Relaxed structures: In0.875Ga0.125As/In0.875Al0.125P on In0.75Al0.25As(001)

Each layer is strained to the substrate's lattice, and an alloy is one quasirandom cell.

A superlattice of the two layers (Al3As24Ga3In42P24), relaxed in r2SCAN:
96
Lattice="8.4584 0 0 0 8.4584 0 0 0 35.2393" pbc="T T T"
In 0.01 0.01 0.683
In 0.01 4.219 0.742
In 4.217 0.01 0.752
Ga 4.217 4.221 0.756
As 6.362 0.009 2.239
As 2.208 4.213 2.206
As 6.249 4.22 2.173
As 2.095 0.018 2.273
In 6.331 6.327 3.742
In 2.128 2.133 3.821
In 6.331 2.131 3.767
In 2.126 6.328 3.762
As 8.432 2.122 5.34
As 4.236 6.346 5.308
As 8.45 6.335 5.288
As 4.256 2.112 5.362
In 4.256 4.253 6.875
In 8.43 4.252 6.869
In 4.254 8.434 6.881
In 8.429 8.434 6.877
As 2.121 0 8.391
As 2.111 4.23 8.367
As 6.346 4.328 8.467
As 6.331 8.355 8.49
In 2.133 2.129 9.92
In 6.331 2.125 9.921
In 2.129 6.331 9.918
Ga 6.331 6.327 9.924
As 8.36 6.355 11.335
As 0.002 2.097 11.431
As 4.326 6.256 11.398
As 4.234 2.208 11.493
Ga 4.257 4.254 12.878
In 8.44 4.253 12.899
In 4.252 8.436 12.902
In 8.434 8.429 12.953
As 6.239 4.237 14.349
As 2.226 4.261 14.297
As 2.14 8.437 14.445
As 6.317 8.453 14.499
In 2.168 2.166 15.901
In 6.291 2.164 15.961
In 2.169 6.299 15.956
In 6.29 6.297 15.98
As 0.017 2.139 17.403
As 0.008 6.322 17.437
As 4.212 2.232 17.56
As 4.22 6.229 17.593
In 0.01 0.012 18.941
In 4.219 0.012 18.984
In 0.01 4.219 18.984
Al 4.22 4.219 19.024
P 6.247 4.219 20.324
P 2.104 0.016 20.416
P 6.355 0.01 20.385
P 2.211 4.213 20.354
In 6.331 2.128 21.817
In 2.128 6.33 21.809
In 6.331 6.331 21.79
In 2.129 2.128 21.867
P 4.236 6.347 23.25
P 8.452 6.335 23.226
P 4.254 2.112 23.306
P 8.435 2.121 23.28
In 4.256 4.253 24.711
In 8.432 4.251 24.703
In 4.255 8.434 24.717
In 8.431 8.434 24.711
P 2.111 4.231 26.097
P 2.122 8.457 26.121
P 6.348 4.336 26.195
P 6.334 8.351 26.218
In 2.132 2.128 27.541
In 6.33 2.127 27.541
In 2.13 6.331 27.54
Al 6.332 6.329 27.54
P 8.353 6.357 28.844
P 0.001 2.099 28.942
P 4.337 6.245 28.909
P 4.233 2.212 29.006
Al 4.253 4.251 30.281
In 8.437 4.254 30.299
In 4.252 8.433 30.305
In 8.434 8.431 30.357
P 6.23 4.235 31.642
P 2.228 4.256 31.588
P 2.14 8.438 31.741
P 6.316 8.453 31.797
In 2.163 2.167 33.093
In 2.163 6.295 33.141
In 6.296 2.166 33.15
In 6.295 6.293 33.168
P 0.015 2.142 34.495
P 0.009 6.317 34.526
P 4.212 2.226 34.645
P 4.218 6.234 34.675
